Relaxed structures: Ba0.5Ca0.5ZrO3/Sr0.5Pb0.5HfO3 on KTa0.75Nb0.25O3(001)

Each layer is strained to the substrate's lattice, and an alloy is one ordered cell. In a superlattice, the layers' middles were held while the interfaces relaxed.

Bulk Ba0.5Ca0.5ZrO3, strained in its (001) plane, started from a⁻a⁻c⁺ tilts (Ba0.5Ca0.5ZrO3), relaxed in r2SCAN:
{"group": "Cmcm", "cell": {"a": 7.983, "b": 7.983, "c": 8.468}, "sites": [["Ba", "4c", 0, 0.0146, 0.75], ["Ca", "4c", 0, 0.4848, 0.25], ["O", "8e", 0.2, 0, 0], ["O", "8f", 0, 0.3063, 0.5494], ["O", "8g", 0.2029, 0.2678, 0.25], ["Zr", "8d", 0.25, 0.25, 0]]}

Bulk Ba0.5Ca0.5ZrO3, strained in its (001) plane, started from a⁻a⁻c⁻ tilts (Ba0.5Ca0.5ZrO3), relaxed in r2SCAN:
{"group": "P2/c", "cell": {"a": 5.645, "b": 5.645, "c": 8.486, "beta": 90.02}, "sites": [["Ba", "2e", 0, 0.4987, 0.75], ["Ca", "2f", 0.5, 0.0168, 0.25], ["O", "2e", 0, 0.0251, 0.25], ["O", "2f", 0.5, 0.443, 0.25], ["O", "4g", 0.1961, 0.3043, 0.5118], ["O", "4g", 0.315, 0.186, 0.9753], ["Zr", "2a", 0, 0, 0], ["Zr", "2b", 0.5, 0.5, 0]]}

A superlattice of the two layers (5 Ba, 6 Ca, 13 Hf, 72 O, 6 Pb, 7 Sr and 11 Zr atoms), relaxed in r2SCAN:
120
Lattice="5.645 0 0 0 5.645 0 0 -0.1135 50.6215" pbc="T T T"
Hf 2.844 2.814 0.016
Zr 0.019 5.637 0.012
O 4.567 3.9 0.441
O 0.134 0.328 2.126
Ca 0.129 2.703 2.13
O 2.509 2.7 2.112
Ba 2.905 5.57 2.087
O 4.581 3.893 3.846
O 3.948 1.114 4.222
Zr 2.841 2.826 4.234
O 1.713 4.523 4.22
Zr 0.002 5.633 4.237
O 1.097 1.732 4.624
Ba 2.741 0.084 6.348
Ca 5.564 2.907 6.338
O 3.19 2.984 6.35
O 5.487 5.28 6.352
O 1.093 1.729 8.049
Zr 0 0 8.468
O 3.951 1.129 8.468
Zr 2.822 2.822 8.468
O 1.694 4.516 8.467
O 4.552 3.916 8.886
O 0.165 0.367 10.585
Ca 0.086 2.737 10.585
O 2.456 2.658 10.585
Ba 2.905 5.562 10.585
O 4.552 3.916 12.283
Zr 0 0 12.701
O 3.951 1.129 12.701
Zr 2.822 2.822 12.701
O 1.694 4.516 12.702
O 1.093 1.729 13.12
Ba 2.74 0.083 14.818
Ca 5.559 2.908 14.818
O 3.189 2.987 14.818
O 5.48 5.278 14.818
O 1.084 1.736 16.531
Zr 5.642 -0.002 16.948
Zr 2.82 2.823 16.947
O 3.942 1.124 16.962
O 1.696 4.523 16.958
O 4.549 3.914 17.353
Ca 0.087 2.726 19.039
O 0.15 0.359 19.074
O 2.455 2.669 19.074
Ba 2.904 5.556 19.1
O 4.582 3.877 20.757
Zr 5.644 -0.009 21.207
Zr 2.819 2.813 21.207
O 3.915 1.082 21.297
O 1.734 4.546 21.301
O 1.094 1.719 21.593
Sr 2.747 0.066 23.319
Ca 5.539 2.913 23.278
O 3.168 2.996 23.286
O 5.449 5.288 23.285
O 1.113 1.693 24.923
Hf 5.631 -0.013 25.341
Hf 2.818 2.822 25.34
O 3.907 1.075 25.399
O 1.734 4.546 25.384
O 4.536 3.915 25.582
Sr 2.824 -0.021 27.453
O 0.164 0.151 27.461
O 2.632 2.653 27.462
Pb 0.05 2.752 27.493
O 3.922 4.519 29.43
O 4.561 1.699 29.536
Hf 0.014 -0.024 29.568
Hf 2.822 2.778 29.566
O 1.11 3.893 29.603
O 1.764 1.032 29.722
Sr 2.853 -0.053 31.695
O 2.991 2.834 31.684
Pb 5.58 2.833 31.681
O 5.506 5.533 31.683
O 1.1 1.68 33.708
O 1.75 4.528 33.722
Hf 0 -0.044 33.8
Hf 2.822 2.779 33.8
O 3.895 1.03 33.878
O 4.545 3.878 33.892
O 0.133 -0.052 35.902
Sr 2.809 -0.052 35.902
Pb 0.066 2.77 35.902
O 2.659 2.77 35.902
O 4.545 1.662 37.913
O 3.895 4.51 37.927
Hf 0 -0.061 38.005
Hf 2.822 2.761 38.005
O 1.75 1.013 38.083
O 1.1 3.861 38.097
Sr 2.836 -0.07 40.108
O 5.512 -0.07 40.108
O 2.986 2.753 40.108
Pb 5.579 2.753 40.108
O 1.096 1.645 42.09
Hf 5.64 -0.08 42.208
Hf 2.821 2.739 42.212
O 1.742 4.487 42.154
O 3.89 0.991 42.263
O 4.532 3.853 42.334
Sr 2.795 -0.074 44.293
O 0.143 0.026 44.313
Pb 0.071 2.672 44.322
O 2.655 2.652 44.316
O 3.892 4.481 46.245
Hf 5.64 -0.105 46.416
O 4.545 1.625 46.409
Hf 2.831 2.736 46.424
O 1.097 3.821 46.451
O 1.73 1 46.558
Pb 5.605 2.761 48.505
O 3.031 2.872 48.52
O 5.485 5.354 48.507
Sr 2.838 5.531 48.495
O 3.931 0.988 50.506
O 1.134 1.597 50.484
O 1.742 4.425 50.498
